Relaxed structures: I41/a HfGeO4(001) on P4/mmm K2PdCl4(001)

2 cells of HfGeO4(001) on 1 of K2PdCl4(001), with [1-10] along [100]; the film is strained by +2.2% and +2.2% in the plane and −1.7% along its normal. The learned potential PET-MAD placed the film on the substrate, for up to three pairs of terminations. DFT then relaxed up to 6 Å on each side of the interface, with the rest of the substrate held and the rest of the film rigid, and the same atoms of each slab alone.

The interface (20 Cl, 14 Ge, 14 Hf, 10 K, 56 O and 5 Pd atoms), relaxed in r2SCAN+rVV10:
119
Lattice="7.0043 0 0 0 7.0043 0 0 0 53.76" pbc="T T F"
K 0.012 3.504 7.42
Cl 1.639 1.634 9.124
Cl 5.358 1.631 9.104
Cl 1.641 5.364 9.131
Cl 5.36 5.363 9.118
Pd 7.002 7.001 9.161
K 3.504 0.002 11.084
K 7.001 3.503 11.191
Pd 0 0 13.157
Cl 1.637 1.637 13.157
Cl 5.367 1.637 13.157
Cl 1.637 5.367 13.157
Cl 5.367 5.367 13.157
K 3.502 0 15.163
K 0 3.502 15.163
Pd 0 0 17.168
Cl 1.637 1.637 17.168
Cl 5.367 1.637 17.168
Cl 1.637 5.367 17.168
Cl 5.367 5.367 17.168
K 3.502 0 19.174
K 0 3.502 19.174
Pd 0 0 21.179
Cl 1.637 1.637 21.179
Cl 5.367 1.637 21.179
Cl 1.637 5.367 21.179
Cl 5.367 5.367 21.179
K 3.504 0 23.173
K 0.005 3.502 23.276
Cl 5.387 1.648 25.248
Cl 1.615 1.663 25.289
Cl 5.401 5.339 25.286
Cl 1.63 5.354 25.251
Pd 0.006 7.003 25.261
K 3.511 7.003 26.832
O 3.638 1.573 29.113
O 6.924 1.89 29.141
O 0.129 5.108 29.142
O 3.413 5.425 29.113
Ge 5.279 1.744 29.806
Ge 1.772 5.254 29.806
Hf 1.758 1.758 30.055
Hf 5.293 5.24 30.055
O 5.548 0.203 30.73
O 4.996 3.285 30.719
O 2.056 3.713 30.72
O 1.503 6.796 30.73
O 3.162 1.557 31.753
O 0.391 1.945 31.761
O 6.661 5.053 31.76
O 3.89 5.441 31.753
Hf 3.526 3.499 32.54
Hf 0.024 7.001 32.542
Ge 3.526 7.001 32.537
Ge 0.024 3.499 32.553
O 5.068 0.349 33.377
O 5.484 3.144 33.377
O 1.568 3.854 33.378
O 1.984 6.648 33.376
O 0.239 1.389 34.289
O 3.31 2.109 34.29
O 3.742 4.889 34.289
O 6.813 5.609 34.289
Ge 1.775 1.749 35.124
Hf 5.278 1.748 35.124
Hf 1.776 5.25 35.124
Ge 5.277 5.251 35.124
O 2.141 0.228 35.978
O 1.402 3.267 35.978
O 5.643 3.73 35.978
O 4.904 6.769 35.978
O 6.658 1.516 36.836
O 3.89 1.979 36.835
O 3.156 5.018 36.836
O 0.388 5.481 36.835
Hf 0.024 3.499 37.691
Ge 3.525 3.498 37.692
Ge 0.023 7 37.692
Hf 3.526 7.001 37.691
O 1.543 0.365 38.545
O 2.005 3.132 38.547
O 5.045 3.867 38.545
O 5.507 6.634 38.547
O 3.757 1.381 39.404
O 6.798 2.115 39.404
O 0.255 4.883 39.404
O 3.296 5.617 39.404
Hf 1.776 1.748 40.259
Ge 5.277 1.749 40.259
Hf 5.278 5.25 40.259
Ge 1.775 5.251 40.259
O 5.643 0.228 41.113
O 4.904 3.267 41.114
O 2.141 3.73 41.113
O 1.402 6.769 41.114
O 3.158 1.537 42.007
O 0.384 1.957 42.005
O 6.66 5.04 42.007
O 3.886 5.459 42.005
Ge 0.022 3.497 42.842
Hf 3.524 3.498 42.848
Hf 0.022 7 42.848
Ge 3.524 6.999 42.842
O 5.078 0.359 43.633
O 5.471 3.139 43.633
O 1.576 3.861 43.633
O 1.969 6.642 43.633
O 0.232 1.474 44.659
O 3.314 2.026 44.659
O 3.734 4.976 44.659
O 6.817 5.528 44.659
Hf 5.274 1.749 45.321
Hf 1.772 5.251 45.321
Ge 1.773 1.749 45.579
Ge 5.275 5.251 45.579
O 1.916 0.105 46.266
O 1.631 3.394 46.266
O 5.419 3.607 46.266
O 5.133 6.897 46.266

The strained slab of I41/a HfGeO4(001) alone (14 Ge, 14 Hf and 56 O atoms), relaxed in r2SCAN+rVV10:
84
Lattice="7.0043 0 0 0 7.0043 0 0 0 30.24" pbc="T T F"
O 3.636 1.605 6.547
O 6.922 1.888 6.547
O 0.133 5.107 6.547
O 3.42 5.391 6.547
Ge 5.279 1.746 7.233
Ge 1.777 5.249 7.233
Hf 1.777 1.746 7.483
Hf 5.279 5.248 7.483
O 5.549 0.206 8.153
O 5.008 3.287 8.153
O 2.047 3.708 8.153
O 1.506 6.789 8.153
O 3.164 1.553 9.18
O 0.39 1.94 9.18
O 6.666 5.055 9.181
O 3.892 5.442 9.18
Ge 0.026 3.497 9.968
Hf 3.528 3.497 9.967
Hf 0.026 7 9.967
Ge 3.528 7 9.968
O 5.071 0.349 10.802
O 5.488 3.143 10.801
O 1.569 3.851 10.802
O 1.986 6.646 10.801
O 0.242 1.386 11.713
O 3.312 2.106 11.712
O 3.744 4.888 11.713
O 6.815 5.609 11.713
Ge 1.777 1.746 12.548
Hf 5.28 1.746 12.548
Hf 1.778 5.248 12.548
Ge 5.279 5.249 12.548
O 2.143 0.226 13.402
O 1.404 3.265 13.402
O 5.645 3.728 13.402
O 4.907 6.767 13.402
O 6.661 1.514 14.26
O 3.892 1.976 14.259
O 3.159 5.016 14.26
O 0.39 5.479 14.259
Hf 0.026 3.497 15.115
Ge 3.527 3.496 15.116
Ge 0.025 6.998 15.116
Hf 3.528 6.999 15.115
O 1.546 0.363 15.969
O 2.007 3.13 15.971
O 5.048 3.865 15.969
O 5.51 6.632 15.971
O 3.759 1.378 16.828
O 6.8 2.113 16.828
O 0.257 4.881 16.828
O 3.298 5.615 16.828
Hf 1.778 1.746 17.683
Ge 5.279 1.746 17.683
Ge 1.777 5.249 17.683
Hf 5.28 5.248 17.683
O 5.645 0.226 18.537
O 4.907 3.265 18.537
O 2.143 3.728 18.537
O 1.404 6.767 18.537
O 3.161 1.535 19.431
O 0.387 1.955 19.429
O 6.663 5.037 19.431
O 3.889 5.457 19.429
Ge 0.024 3.495 20.265
Hf 3.526 3.496 20.272
Hf 0.024 6.998 20.272
Ge 3.526 6.997 20.265
O 5.08 0.357 21.057
O 5.473 3.137 21.057
O 1.578 3.859 21.057
O 1.971 6.639 21.057
O 0.234 1.472 22.083
O 3.317 2.023 22.083
O 3.736 4.974 22.083
O 6.819 5.525 22.083
Hf 5.277 1.746 22.745
Hf 1.774 5.249 22.745
Ge 1.775 1.747 23.003
Ge 5.277 5.249 23.003
O 1.919 0.102 23.69
O 1.633 3.392 23.69
O 5.421 3.604 23.69
O 5.136 6.894 23.69
